Relaxed structures: amorphous SiO2/HfO2 with an oxide layer of 50% Sr and 50% Tb

Each slab has the added oxide between SiO2 below and HfO2 above. Learned potentials melted, quenched and relaxed it. DFT then relaxed only its middle, for up to 12 steps.

A slab (Hf24O106Si24Sr4Tb4), relaxed in r2SCAN:
162
Lattice="10.5 0 0 0 10.5 0 0 0 29" pbc="T T F"
O 2.688 8.373 5.147
O 8.114 7.74 5.244
O 5.634 8.903 5.186
O 8.917 5.226 5.479
O 0.233 7.231 5.468
O 9.83 2.774 5.691
O 2.514 5.866 5.817
Si 4.132 8.754 5.849
O 7.098 3.295 5.895
Si 9.237 6.753 5.907
O 1.936 1.716 5.967
Si 1.753 7.309 5.994
Si 7.04 8.724 5.991
O 4.945 4.82 6.137
O 4.581 2.198 6.156
Si 8.638 3.799 6.192
O 7.721 10.191 6.21
Si 0.407 1.832 6.519
O 3.812 10.216 6.457
O 10.269 0.332 6.563
Si 5.612 3.394 6.561
Si 3.354 1.25 6.668
Si 3.883 5.871 6.712
O 4.424 7.41 6.737
Si 8.854 0.055 7.322
O 9.16 6.843 7.53
O 6.888 8.104 7.512
O 1.863 7.658 7.614
O 8.757 3.938 7.819
O 0.353 2.418 8.057
O 3.043 1.366 8.236
O 8.46 1.379 8.172
O 5.71 3.415 8.165
O 3.432 5.638 8.267
Si 8.254 7.881 8.384
O 9.001 9.326 8.367
Si 9.342 2.672 8.65
Si 2.546 6.866 8.892
O 5.597 1.047 9.161
Si 3.986 1.089 9.523
Si 5.674 2.662 9.573
O 1.346 6.062 9.668
O 7.879 7.282 9.809
O 3.297 7.846 9.929
O 9.316 2.833 10.243
O 4.173 2.547 10.31
O 3.541 10.392 10.473
O 6.761 3.291 10.557
Si 3.766 8.879 11.121
Si 0.772 6.266 11.153
Si 8.097 2.764 11.34
O 9.633 6.033 11.338
Si 8.456 7.172 11.299
O 1.042 7.862 11.422
O 5.329 8.453 11.353
O 7.734 1.169 11.604
O 9.123 8.591 11.69
O 1.429 5.356 12.296
O 7.239 6.886 12.345
Si 0.071 8.698 12.42
O 8.485 3.617 12.62
O 3.127 9.054 12.576
O 0.357 10.283 12.599
Si 6.099 8.059 12.742
Si 7.333 0.449 12.989
O 7.007 9.386 13.07
Sr 3.038 1.082 13.273
O 0.67 2.074 13.471
Tb 10.444 4.175 13.511
O 5.984 1.111 13.621
Si 10.363 0.739 13.812
O 0.196 8.013 13.834
O 8.663 0.803 13.924
Sr 2.552 6.978 13.868
O 5.204 7.497 13.935
Sr 7.283 5.457 14.725
O 4.457 2.516 15.047
Si 5.906 1.848 15.119
O 9.861 5.688 15.075
O 7.188 2.791 15.272
O 2.59 0.245 15.424
O 10.413 0.27 15.381
O 9.698 3.244 15.493
O 1.782 4.41 15.543
O 7.786 7.582 15.826
Tb 9.902 7.904 15.841
Sr 4.352 9.162 15.851
Hf 8.807 1.683 16.08
O 2.202 7.714 16.051
O 6.17 0.662 16.256
O 5.808 4.852 16.535
Tb 3.694 3.914 16.575
Hf 0.177 4.632 16.641
Hf 1.497 0.421 17.014
O 10.259 1.65 17.493
O 0.156 6.46 17.518
O 0.393 9.192 17.628
O 2.654 2.086 17.68
O 8.326 5.521 17.797
O 2.971 5.78 17.848
O 7.779 2.24 17.884
Tb 7.117 7.49 17.865
O 2.896 9.511 17.898
O 8.289 9.516 17.891
Hf 1.858 7.599 17.989
Hf 6.782 4.268 18.203
O 5.591 9.074 18.213
Hf 6.794 0.343 18.296
O 4.867 3.594 18.644
O 10.431 4.049 18.75
O 5.912 5.947 19.061
O 5.143 0.843 19.312
Hf 9.453 2.225 19.374
Hf 9.605 5.883 19.436
Hf 9.721 9.31 19.44
Hf 3.575 2.234 19.462
Hf 4.029 5.589 19.496
Hf 4.062 9.524 19.502
O 0.389 7.555 19.698
O 0.044 0.572 19.75
O 8.287 7.516 19.811
O 3.237 7.561 19.773
O 7.977 0.596 19.936
O 8.076 3.992 19.949
O 2.75 0.474 20.039
O 2.787 4.029 20.036
O 4.041 2.288 21.599
O 9.292 2.28 21.601
O 4.047 5.78 21.599
O 9.296 5.783 21.598
O 4.046 9.278 21.601
O 9.295 9.28 21.6
O 1.516 2.281 21.796
O 6.766 2.281 21.795
O 1.522 5.783 21.79
O 6.771 5.782 21.798
O 1.519 9.282 21.796
O 6.769 9.28 21.792
Hf 2.632 0.532 22.085
Hf 7.883 0.531 22.084
Hf 2.635 4.032 22.082
Hf 7.883 4.031 22.084
Hf 2.638 7.532 22.084
Hf 7.887 7.532 22.085
Hf 0.046 2.28 23.184
Hf 5.295 2.281 23.182
Hf 0.053 5.781 23.18
Hf 5.3 5.781 23.184
Hf 0.05 9.279 23.184
Hf 5.303 9.28 23.183
O 1.196 0.53 23.611
O 4.006 0.537 23.553
O 6.446 0.53 23.608
O 9.255 0.532 23.557
O 1.196 4.032 23.606
O 4.003 4.034 23.559
O 6.445 4.03 23.609
O 9.256 4.034 23.555
O 1.202 7.53 23.607
O 4.011 7.53 23.558
O 6.452 7.533 23.61
O 9.262 7.533 23.558

A slab (Hf24O106Si24Sr4Tb4), relaxed in r2SCAN:
162
Lattice="10.5 0 0 0 10.5 0 0 0 29" pbc="T T F"
O 8.064 9.692 5.109
O 6.904 7.275 5.35
O 8.141 2.042 5.55
O 1.685 6.778 5.62
O 9.667 7.594 5.624
O 1.143 9.414 5.614
O 4.306 6.373 5.746
Si 8.178 8.204 5.814
O 1.596 1.596 5.928
O 2.412 4.269 5.988
Si 8.206 0.493 6.104
Si 0.683 7.931 6.148
O 10.346 3.455 6.302
Si 2.838 5.842 6.273
Si 5.647 7.048 6.402
Si 0.858 0.258 6.495
O 9.749 0.4 6.618
Si 1.409 3.101 6.561
Si 8.802 3.103 6.627
O 8.108 4.556 6.801
O 5.395 8.51 7.132
O 6.993 0.261 7.198
O 7.948 8.412 7.434
O 6.148 6.028 7.55
O 0.767 7.976 7.778
O 2.857 6.079 7.867
Si 6.639 9.309 7.867
O 8.52 2.298 8.023
O 1.36 10.481 8.018
O 1.627 2.932 8.148
Si 7.375 5.182 8.119
O 4.403 3.925 8.651
Si 0.899 9.18 8.869
O 6.852 3.969 9.053
Si 3.61 5.294 9.092
O 8.39 5.902 9.2
O 6.197 9.493 9.4
O 6.002 1.623 9.556
Si 5.535 3.169 9.585
O 9.929 9.098 9.601
Si 1.646 3.187 9.727
O 4.406 6.358 10.029
O 2.471 4.625 10.06
O 1.927 9.465 10.113
Sr 8.748 2.55 10.215
O 2.334 1.81 10.3
Si 6.369 0.253 10.435
O 0.343 3.618 10.524
O 8.049 0.214 10.618
Si 1.702 0.422 10.848
Si 8.146 6.038 10.807
O 0.071 0.686 10.93
Si 9.454 9.984 10.872
O 6.818 6.918 11.007
O 5.022 3.384 11.112
Si 5.249 6.759 11.373
O 7.931 4.594 11.532
O 9.438 6.655 11.577
O 5.688 0.258 11.827
Tb 1.193 5.177 12.058
O 4.823 8.093 12.147
O 2.236 0.164 12.312
O 9.496 9.164 12.275
O 5.071 5.54 12.443
Si 4.485 3.993 12.519
O 1.155 7.397 12.531
Si 10.101 7.712 12.697
O 2.877 3.967 12.765
O 7.925 2.353 12.867
Si 8.353 3.857 12.966
O 9.981 4.16 13.11
Si 4.816 8.352 13.781
Si 2.579 10.488 13.826
Sr 6.019 1.203 13.935
O 5.05 3.41 13.896
O 4.092 9.836 14.003
O 9.685 7.327 14.249
O 7.903 4.744 14.263
O 3.862 7.152 14.336
O 1.368 5.47 14.436
O 2.54 1.41 14.627
O 6.222 8.241 14.57
O 1.667 9.533 14.779
Hf 9.84 5.268 14.889
Sr 5.743 5.602 14.99
Tb 2.481 3.605 15.115
Tb 2.028 7.415 15.315
O 0.222 3.91 16.074
Sr 8.25 8.329 16.21
O 4.805 1.048 16.265
Tb 2.807 0.134 16.542
O 4.06 4.455 16.459
O 9.021 5.894 16.663
O 3.543 8.411 16.724
O 1.204 6.131 17.615
O 8.888 10.252 17.64
O 1.612 2.161 17.683
Hf 10.156 4.707 17.84
O 6.537 2.85 17.904
O 5.863 6.335 17.909
O 6.36 9.634 17.855
O 1.152 9.911 17.873
Hf 5.422 1.06 18.08
O 9.389 2.772 18.123
Hf 4.968 4.29 18.214
Hf 4.873 8.238 18.159
Hf 10.298 0.978 18.322
O 3.88 10.234 18.661
O 4.133 2.455 18.841
O 8.484 7.874 18.94
O 3.356 4.77 19.291
O 8.642 4.819 19.295
Hf 2.28 2.862 19.415
Hf 1.991 6.285 19.42
O 3.376 7.768 19.404
Hf 7.791 9.75 19.386
Hf 7.827 2.837 19.484
Hf 7.328 6.364 19.469
Hf 2.159 9.519 19.524
O 0.873 4.441 19.769
O 6.461 0.999 19.895
O 8.984 0.958 19.872
O 6.217 4.483 19.95
O 1.238 1 19.961
O 0.908 7.974 19.989
O 6.138 8.07 19.982
O 2.161 2.756 21.587
O 7.416 2.752 21.595
O 7.416 6.246 21.592
O 2.165 6.251 21.587
O 2.161 9.749 21.586
O 7.41 9.755 21.594
O 4.886 2.752 21.78
O 10.137 2.756 21.791
O 4.889 6.252 21.788
O 10.137 6.255 21.784
O 4.885 9.754 21.789
O 10.131 9.752 21.778
Hf 0.747 1.002 22.067
Hf 6.001 1.004 22.078
Hf 0.752 4.506 22.072
Hf 6.003 4.501 22.075
Hf 0.75 8.005 22.069
Hf 5.999 8.003 22.075
Hf 3.413 2.751 23.171
Hf 8.665 2.753 23.182
Hf 3.413 6.251 23.174
Hf 8.666 6.252 23.177
Hf 3.41 9.752 23.173
Hf 8.664 9.751 23.175
O 2.114 1.002 23.539
O 2.115 4.507 23.549
O 2.118 8.004 23.544
O 7.37 8.001 23.545
O 4.555 1.006 23.599
O 7.367 1.006 23.554
O 9.809 0.998 23.595
O 4.557 4.497 23.594
O 7.368 4.502 23.553
O 9.811 4.507 23.6
O 4.559 8.001 23.599
O 9.812 8.004 23.596

A slab (Hf24O106Si24Sr4Tb4), relaxed in r2SCAN:
162
Lattice="10.5 0 0 0 10.5 0 0 0 29" pbc="T T F"
O 3.106 8.949 5.076
O 0.48 10.253 5.105
O 5.95 8.423 5.227
O 4.925 0.256 5.557
O 8.492 9.428 5.664
O 8.967 1.576 5.805
Si 4.584 9.181 5.754
Si 1.683 9.349 5.799
O 7.892 6.78 5.902
Si 9.61 0.079 5.983
Si 7.364 8.308 6.071
O 0.907 7.991 6.192
O 6.48 2.259 6.32
O 8.209 4.13 6.495
O 10.202 5.732 6.615
Si 8.014 2.541 6.727
Si 5.309 1.259 6.761
Si 8.597 5.654 6.846
O 3.987 2.076 7.129
O 2.145 10.183 7.111
Si 0.682 6.831 7.271
O 4.511 8.769 7.348
O 10.131 0.107 7.541
O 2.105 6.207 7.642
O 7.072 8.589 7.655
O 5.833 0.377 8.023
Si 1.116 0.447 8.104
O 1.533 2.036 8.089
O 8.243 2.182 8.299
Si 3.064 2.583 8.327
Si 5.747 9.278 8.293
O 3.358 4.165 8.395
O 8.265 6.064 8.396
O 0.012 7.313 8.675
Si 2.675 5.5 8.962
Si 9.148 6.876 9.507
O 1.496 10.239 9.483
O 3.537 1.687 9.589
O 9.543 3.761 9.651
O 3.785 6.395 9.726
O 5.769 9.013 9.826
Si 8.377 2.624 9.925
O 1.47 4.981 9.915
O 8.149 7.912 10.259
O 6.915 3.231 10.625
Si 0.059 4.573 10.583
O 9.742 6.015 10.787
Si 6.783 8.434 10.941
Si 2.004 9.619 10.856
O 3.233 8.555 11.021
Si 3.808 1.356 11.114
O 8.957 1.698 11.102
Si 4.093 7.157 11.136
O 0.678 8.874 11.347
O 4.982 0.309 11.438
O 5.697 7.357 11.533
O 2.506 0.49 11.709
O 4.349 2.762 11.692
Si 5.94 3.136 11.959
O 7.156 9.622 12.012
O 0.24 4.004 12.066
O 3.627 6.161 12.311
Si 6.082 0.216 12.618
O 6.477 1.826 12.854
O 5.729 4.492 12.852
Si 0.163 8.683 12.867
O 9.256 7.886 13.053
Tb 9.683 2.058 13.217
Tb 10.169 5.788 13.302
Si 4.401 5.306 13.481
O 0.002 10.195 13.457
O 1.201 7.673 13.601
O 8.654 4.267 13.928
O 3.278 4.243 13.957
O 5.595 10.117 14.029
Sr 2.448 0.013 14.331
O 1.422 2.304 14.38
O 8.264 1.01 14.623
O 4.791 6.323 14.672
Tb 8.615 9.329 14.742
Si 2.801 3.002 14.923
O 3.995 1.883 15.067
O 7.337 7.028 15.225
Tb 6.267 1.291 15.588
Hf 8.102 5.253 15.576
O 10.075 5.709 15.571
Hf 5.449 8.063 15.59
O 3.597 8.786 15.681
Sr 1.556 7.274 15.923
O 10.378 9.143 16.027
O 6.891 9.528 16.16
O 7.026 3.567 16.36
O 2.537 3.742 16.363
Sr 0.204 4.225 17.571
O 5.437 8.052 17.65
O 1.36 0.567 17.819
O 8.321 5.372 17.818
O 8.565 0.339 17.927
O 5.544 0.41 17.858
O 5.142 5.511 17.937
O 2.006 5.865 17.861
Sr 3.373 9.612 17.945
Hf 10.345 9.675 17.88
Hf 3.39 4.369 18.073
Hf 6.632 4.166 18.244
Hf 7.006 9.366 18.255
O 4.869 2.991 18.368
O 1.194 8.322 18.427
O 8.848 8.259 18.362
O 2.153 3.254 19.077
O 10.153 2.622 19.251
Hf 5.291 1.438 19.533
O 7.097 2.652 19.486
Hf 8.515 6.63 19.484
Hf 5.13 6.873 19.511
Hf 8.689 1.423 19.611
Hf 1.46 1.527 19.552
Hf 1.825 6.844 19.587
O 3.52 7.999 19.71
O 6.837 7.929 19.771
O 3.412 0.634 19.93
O 10.397 5.898 19.904
O 6.89 0.114 20.036
O 10.346 0.11 20.043
O 3.468 5.442 20.017
O 6.865 5.389 20.006
O 1.645 1.389 21.681
O 5.146 1.389 21.684
O 8.646 1.39 21.684
O 1.647 6.641 21.69
O 5.146 6.637 21.687
O 8.649 6.641 21.687
O 1.649 4.114 21.879
O 5.148 4.111 21.881
O 8.649 4.114 21.884
O 1.649 9.362 21.882
O 5.149 9.361 21.879
O 8.647 9.362 21.881
Hf 3.399 5.228 22.169
Hf 6.899 5.226 22.169
Hf 10.398 5.229 22.172
Hf 3.4 10.475 22.164
Hf 6.899 10.477 22.168
Hf 10.397 10.477 22.165
Hf 1.648 2.639 23.267
Hf 5.147 2.639 23.27
Hf 8.648 2.639 23.27
Hf 1.647 7.891 23.275
Hf 5.148 7.89 23.271
Hf 8.647 7.89 23.271
O 3.398 1.343 23.635
O 6.899 1.343 23.642
O 10.398 1.344 23.637
O 3.399 6.594 23.643
O 6.898 6.594 23.64
O 10.397 6.595 23.645
O 3.398 3.785 23.695
O 6.897 3.784 23.696
O 10.401 3.784 23.694
O 3.399 9.036 23.695
O 6.896 9.035 23.695
O 10.397 9.038 23.694

A slab (Hf24O106Si24Sr4Tb4), relaxed in r2SCAN:
162
Lattice="10.5 0 0 0 10.5 0 0 0 29" pbc="T T F"
O 5.563 3.87 5.13
O 8.309 4.967 5.144
O 2.836 3.386 5.364
O 0.028 6.51 5.404
O 0.514 9.245 5.519
O 0.252 3.848 5.627
O 1.137 1.319 5.822
Si 7.028 4.199 5.832
Si 9.777 5.136 5.866
O 6.629 0.207 6.024
O 9.182 0.542 6.043
O 7.637 2.713 6.04
Si 4.324 3.213 6.006
O 4.456 1.588 6.135
Si 1.472 2.885 6.101
Si 0.607 7.782 6.234
O 4.326 9.26 6.183
Si 0.201 0.11 6.355
Si 7.81 1.194 6.54
Si 5.103 0.162 6.576
O 2.194 7.564 6.552
O 6.644 5.121 7.127
Si 3.623 8.075 7.122
O 4.559 6.758 7.336
O 4.365 4.037 7.429
O 9.522 5.233 7.453
O 10.154 7.907 7.557
O 1.792 2.909 7.692
Si 5.218 5.362 7.895
O 0.399 10.289 7.976
O 7.838 1.337 8.142
O 5.194 0.178 8.184
O 3.38 8.829 8.548
Si 10.381 8.952 8.789
O 8.207 3.809 9.023
Si 9.491 4.767 8.957
Si 1.605 3.079 9.263
Si 4.568 9.694 9.316
O 8.762 9.17 9.37
Si 7.946 2.268 9.459
O 0.307 4.003 9.499
O 5.587 5.248 9.466
O 9.198 6.053 9.862
O 1.603 1.61 9.955
O 2.851 3.882 9.977
O 0.758 8.539 10.023
O 5.942 9.079 9.964
O 6.492 2.661 10.264
O 9.1 1.758 10.382
Si 7.561 9.08 10.476
O 3.717 10.401 10.521
Si 6.19 4.251 10.607
Si 2.446 0.8 11.09
O 7.636 7.623 11.239
Si 8.459 6.25 11.278
Si 3.417 3.603 11.46
O 7.333 5.024 11.494
O 7.672 10.207 11.624
O 3.417 2.002 11.743
O 4.927 4.17 11.675
O 1.439 0.124 12.139
Sr 1.162 7.792 12.142
Tb 9.569 0.934 12.256
O 9.559 6.119 12.438
Sr 5.57 0.789 12.458
O 2.519 4.293 12.607
O 0.246 2.789 12.802
O 3.554 7.603 12.812
O 8.056 2.481 13.197
Si 1.539 3.352 13.565
O 3.831 10.197 13.741
Sr 5.174 5.855 13.838
Tb 9.205 4.46 13.865
Si 3.738 8.621 14.036
O 10.102 10.008 14.161
O 2.4 2.302 14.392
O 5.625 2.575 14.393
Si 7.182 2.248 14.553
O 0.855 4.431 14.555
Tb 1.703 0.232 14.741
O 7.643 5.942 14.744
O 7.374 0.675 14.965
O 4.872 8 15.053
O 2.414 8.551 15.09
O 7.888 3.309 15.586
O 3.178 5.838 15.568
Hf 8.892 10.149 15.697
O 10.062 6.148 15.789
Si 8.498 6.634 15.938
O 8.412 8.234 16.047
O 10.051 1.379 16.103
Sr 3.922 2.495 16.247
Hf 1.394 5.34 16.294
Hf 3.584 7.56 16.61
O 2.393 0.61 16.804
O 1.933 3.726 17.271
Hf 7.422 3.9 17.426
O 8.075 5.885 17.359
O 5.487 4.184 17.699
O 5.273 7.089 17.703
O 5.574 10.061 17.789
O 9.214 10.22 17.816
Hf 9.687 1.791 17.947
O 2.151 6.409 17.86
O 9.445 3.854 18.026
O 2.653 8.796 18.031
O 7.6 2.05 18.201
Hf 2.386 0.261 18.718
O 3.572 1.982 18.862
O 0.89 1.772 19.032
O 10.312 7.246 19.01
Hf 5.668 8.661 19.1
Tb 5.743 1.224 19.192
Hf 2.124 3.447 19.199
Hf 5.357 5.646 19.182
Hf 9.198 5.602 19.215
O 7.581 7.521 19.328
Hf 9.079 8.896 19.285
Hf 2.02 7.583 19.487
O 7.297 4.765 19.654
O 0.69 9.506 19.742
O 3.794 4.564 19.781
O 0.523 4.686 19.813
O 4.06 7.311 19.811
O 4.079 10.019 19.822
O 7.292 9.967 19.813
O 2.171 0.775 21.386
O 5.675 0.773 21.385
O 9.174 0.777 21.386
O 2.179 6.026 21.399
O 5.678 6.025 21.399
O 9.181 6.03 21.405
O 2.174 3.499 21.591
O 5.678 3.498 21.588
O 9.177 3.502 21.594
O 2.179 8.746 21.583
O 5.677 8.744 21.584
O 9.178 8.748 21.592
Hf 0.427 4.617 21.887
Hf 3.927 4.614 21.88
Hf 7.427 4.616 21.885
Hf 0.429 9.864 21.868
Hf 3.928 9.862 21.866
Hf 7.426 9.861 21.87
Hf 2.174 2.024 22.974
Hf 5.675 2.024 22.973
Hf 9.174 2.024 22.975
Hf 2.18 7.279 22.981
Hf 5.678 7.277 22.982
Hf 9.18 7.281 22.988
O 0.422 0.729 23.343
O 3.925 0.731 23.337
O 7.424 0.729 23.342
O 0.425 3.17 23.409
O 3.925 3.171 23.403
O 7.424 3.171 23.407
O 0.435 5.983 23.363
O 3.93 5.982 23.354
O 7.428 5.982 23.36
O 0.432 8.427 23.401
O 3.929 8.427 23.402
O 7.426 8.425 23.403

A slab (Hf24O106Si24Sr4Tb4), relaxed in r2SCAN:
162
Lattice="10.5 0 0 0 10.5 0 0 0 29" pbc="T T F"
O 8.124 0.929 5.142
O 9.106 3.44 5.342
O 7.974 6.078 5.286
O 0.269 1.223 5.414
O 7.489 8.835 5.359
O 5.513 0.102 5.455
Si 9.298 1.867 5.78
Si 7.098 10.354 5.803
O 2.879 0.58 5.954
O 4.642 2.486 6.047
Si 7.268 7.373 6.039
Si 8.251 4.642 6.064
O 5.643 7.14 6.079
O 1.047 9.253 6.218
Si 1.318 0.357 6.334
Si 4.408 0.924 6.338
O 6.774 4.021 6.264
O 4.247 4.987 6.301
O 2.831 7.26 6.398
Si 5.257 3.793 6.733
Si 4.265 6.544 6.721
Si 1.547 7.996 7.125
O 7.22 0.104 7.415
O 9.171 1.807 7.4
O 0.276 7.023 7.407
O 9.016 5.047 7.454
O 8.074 7.434 7.473
O 4.71 0.629 7.928
O 1.049 0.831 7.871
Si 9.333 6.546 8.027
O 5.75 8.758 8.232
O 5.366 3.629 8.346
O 4.401 6.579 8.343
O 2.059 8.61 8.532
Si 6.03 10.327 8.469
Si 10.263 1.562 8.552
O 0.231 3.121 8.764
O 2.837 3.448 8.905
Si 5.223 7.607 9.264
Si 4.329 3.64 9.591
Si 1.466 3.328 9.739
O 9.67 6.458 9.658
O 9.524 1.075 9.862
O 6.259 0.215 10.01
Si 2.46 8.389 10.041
O 6.375 6.838 10.118
O 4.078 8.242 10.272
O 4.652 4.963 10.478
O 1.756 7.006 10.459
O 1.008 4.617 10.594
O 1.539 2.036 10.711
O 4.438 2.491 10.709
Si 0.443 6.112 10.662
O 1.967 9.565 10.998
Si 6.059 5.493 11.14
Tb 8.676 2.564 11.16
O 7.317 4.463 11.195
Si 6.21 0.24 11.689
O 9.899 9.176 11.957
O 7.269 1.374 12.138
O 10.466 6.334 12.208
Sr 8.105 7.692 12.164
O 6.389 9.253 12.21
Si 0.89 9.497 12.247
O 4.725 0.678 12.344
Si 1.245 1.961 12.309
Si 4.268 2.25 12.32
O 5.854 6.149 12.587
O 10.347 2.665 12.662
O 2.693 2.522 12.871
Sr 4.323 8.143 12.897
O 1.158 0.453 12.963
O 1.577 8.312 13.194
O 5.006 3.246 13.313
Si 1.012 6.769 13.44
O 2.349 5.918 13.576
Sr 7.004 4.332 14.059
O 7.854 6.925 14.502
Tb 3.305 4.188 14.734
O 0.092 6.849 14.768
O 4.449 7.888 15.206
Sr 0.391 1.06 15.44
Si 9.121 6.75 15.536
O 1.864 2.832 15.706
O 5.355 4.716 15.794
O 8.847 5.215 16.041
Tb 6.098 6.894 16.089
O 1.77 9.657 16.09
Tb 2.617 7.502 16.212
O 2.201 5.387 16.265
O 9.075 8.011 16.576
O 10.138 2.817 17.44
Hf 1.493 3.898 17.37
O 4.348 6.28 17.631
O 7.03 3.142 17.692
O 10.321 0.178 17.78
O 3.508 3.486 17.849
O 6.685 8.351 17.751
O 6.979 0.306 17.894
Hf 5.325 4.368 17.945
O 7.024 5.711 17.898
O 3.622 0.585 17.96
Hf 8.717 4.352 18.018
Hf 8.603 9.48 18.039
Hf 1.807 9.877 18.024
O 0.06 5.311 18.053
O 3.425 8.56 18.157
O 0.952 8.114 18.384
Hf 5.197 9.698 18.422
Hf 10.361 1.701 19.303
Hf 7.023 1.809 19.342
O 1.567 2.869 19.256
Hf 3.458 1.997 19.375
Hf 0.039 6.733 19.413
Hf 3.711 6.918 19.419
Hf 7.002 7.01 19.438
O 8.778 8.104 19.421
O 5.29 2.927 19.518
O 8.754 2.926 19.6
O 8.722 0.343 19.807
O 1.693 0.417 19.837
O 8.696 5.616 19.827
O 5.303 8.223 19.832
O 5.321 0.45 19.925
O 5.279 5.604 19.858
O 1.91 5.954 19.868
O 0.024 1.579 21.522
O 3.524 1.587 21.518
O 7.024 1.587 21.521
O 0.028 6.829 21.526
O 3.524 6.838 21.523
O 7.023 6.839 21.526
O 0.026 4.304 21.716
O 3.525 4.312 21.719
O 7.028 4.313 21.714
O 0.024 9.553 21.707
O 3.525 9.56 21.721
O 7.024 9.56 21.719
Hf 1.773 0.174 22
Hf 5.274 0.177 22.006
Hf 8.775 0.176 22.001
Hf 1.774 5.425 22.008
Hf 5.276 5.429 22.004
Hf 8.778 5.427 22.007
Hf 0.024 2.836 23.107
Hf 3.523 2.839 23.104
Hf 7.025 2.843 23.103
Hf 0.025 8.091 23.105
Hf 3.524 8.089 23.11
Hf 7.024 8.092 23.11
O 1.773 1.544 23.472
O 5.271 1.549 23.475
O 8.773 1.546 23.474
O 1.772 3.986 23.537
O 5.277 3.989 23.529
O 8.775 3.988 23.534
O 1.777 6.796 23.48
O 5.273 6.798 23.478
O 8.775 6.798 23.479
O 1.769 9.238 23.531
O 5.275 9.24 23.538
O 8.778 9.241 23.53

A slab (Hf24O106Si24Sr4Tb4), relaxed in r2SCAN:
162
Lattice="10.5 0 0 0 10.5 0 0 0 29" pbc="T T F"
O 7.371 4.934 5.21
O 4.651 5.591 5.182
O 2.756 3.813 5.418
O 6.246 7.569 5.396
O 1.428 1.684 5.457
O 9.384 2.866 5.452
O 9.777 0.232 5.721
Si 6.162 5.963 5.699
O 4.251 1.66 5.884
Si 10.389 1.69 6.025
Si 8.045 3.649 6.038
Si 3.29 5.213 6.001
O 2.093 6.323 6.013
O 6.211 10.37 6.023
Si 2.782 2.344 6.106
O 6.855 2.518 6.062
O 8.3 8.687 6.17
Si 6.706 8.83 6.343
O 0.492 8.458 6.36
Si 5.757 1.38 6.497
Si 9.676 9.382 6.605
Si 1.117 7.121 7.051
O 6.214 5.723 7.304
O 8.59 4.231 7.478
O 3.717 4.89 7.531
O 10.267 6.33 7.537
O 10.495 1.789 7.657
O 2.528 2.356 7.725
O 6.161 8.542 7.839
O 5.701 1.542 8.11
O 9.468 9.701 8.176
O 0.676 4.146 8.342
Si 9.78 4.975 8.303
Si 5.046 5.304 8.336
O 2.06 7.514 8.323
Si 1.121 2.605 8.499
Si 5.249 8.193 9.106
O 5.308 3.984 9.229
O 4.767 6.638 9.194
O 3.894 9.119 9.176
Si 6.044 2.543 9.384
O 7.603 2.977 9.535
Si 2.381 8.592 9.49
O 1.185 9.7 9.561
Si 10.037 9.705 9.684
O 9.169 5.247 9.765
O 1.426 2.189 10.037
O 9.442 0.575 10.31
O 6.269 8.397 10.308
Si 8.319 4.043 10.55
O 9.541 8.46 10.604
O 5.718 1.822 10.809
O 2.405 7.831 10.907
O 9.633 3.164 11.004
Si 9.415 1.622 11.522
Si 1.718 1.954 11.63
O 7.469 4.665 11.703
Sr 0.793 5.233 11.781
Si 6.209 8.653 11.889
O 6.574 10.18 12.095
O 2.796 0.898 12.158
Si 6.456 1.256 12.164
Si 9.212 8.307 12.233
O 8.026 1.711 12.336
Si 3.201 7.751 12.343
O 4.68 8.417 12.344
O 0.297 1.439 12.366
O 2.151 3.291 12.42
O 7.568 7.895 12.446
O 3.359 6.133 12.471
O 9.826 6.931 12.829
O 9.679 9.62 12.975
O 4.593 4.002 13.345
O 5.654 1.608 13.505
Tb 7.872 5.784 13.526
O 2.212 8.288 13.463
Hf 3.725 2.265 13.6
O 9.939 4.407 13.671
Si 4.357 5.545 13.684
O 5.759 6.287 13.794
Tb 1.114 10.146 13.97
O 3.282 0.452 14.761
O 3.396 5.789 14.993
Hf 10.202 3.147 15.093
Sr 1.081 6.768 15.15
O 0.88 1.536 15.324
O 3.363 2.957 15.505
O 6.754 9.103 15.558
O 0.557 9.001 15.731
O 8.351 3.029 15.829
Sr 6.686 0.924 15.853
O 7.66 5.954 15.854
O 0.618 4.371 16.275
Hf 2.81 1.286 16.405
Hf 6.862 7.658 16.704
Tb 3.722 4.78 16.832
O 5.652 3.699 17.076
Hf 7.518 4.301 17.088
O 4.644 0.73 17.464
O 5.311 6.35 17.499
O 8.648 0.701 17.613
Tb 10.223 9.664 17.57
O 1.956 6.133 17.799
O 8.562 7.979 17.768
O 1.654 0.412 17.85
O 9.193 5.289 18.056
O 2.449 3.184 18.309
Hf 0.621 4.533 18.262
O 6.11 8.618 18.514
O 7.58 3.225 18.855
O 10.426 2.846 19.061
Hf 5.022 10.2 19.084
O 0.248 8.18 19.177
Hf 8.649 1.639 19.309
Hf 9.041 6.841 19.315
Hf 1.603 1.608 19.414
Sr 5.21 3.003 19.428
Hf 5.237 6.994 19.378
O 3.664 8.484 19.372
Hf 1.994 7.279 19.458
O 6.771 0.624 19.846
O 10.437 0.505 19.936
O 0.298 5.772 19.938
O 3.611 5.824 19.913
O 7.08 6.162 19.852
O 3.513 0.796 19.962
O 1.788 1.855 21.565
O 5.282 1.854 21.559
O 8.791 1.857 21.557
O 1.788 7.104 21.561
O 5.286 7.105 21.561
O 8.789 7.108 21.558
O 5.283 4.583 21.75
O 1.786 4.582 21.755
O 8.785 4.585 21.751
O 1.789 9.83 21.753
O 5.285 9.833 21.757
O 8.788 9.837 21.753
Hf 0.039 0.453 22.046
Hf 3.536 0.451 22.05
Hf 7.036 0.45 22.044
Hf 0.035 5.702 22.044
Hf 3.535 5.702 22.046
Hf 7.035 5.702 22.044
Hf 1.786 3.117 23.146
Hf 5.284 3.116 23.14
Hf 8.786 3.115 23.139
Hf 1.786 8.366 23.144
Hf 5.286 8.366 23.145
Hf 8.787 8.369 23.141
O 0.036 1.827 23.516
O 3.537 1.828 23.519
O 7.037 1.827 23.51
O 0.037 7.079 23.513
O 3.536 7.077 23.516
O 7.037 7.077 23.513
O 0.034 4.268 23.57
O 3.536 4.269 23.572
O 7.033 4.266 23.566
O 0.037 9.52 23.57
O 3.535 9.518 23.577
O 7.036 9.518 23.57
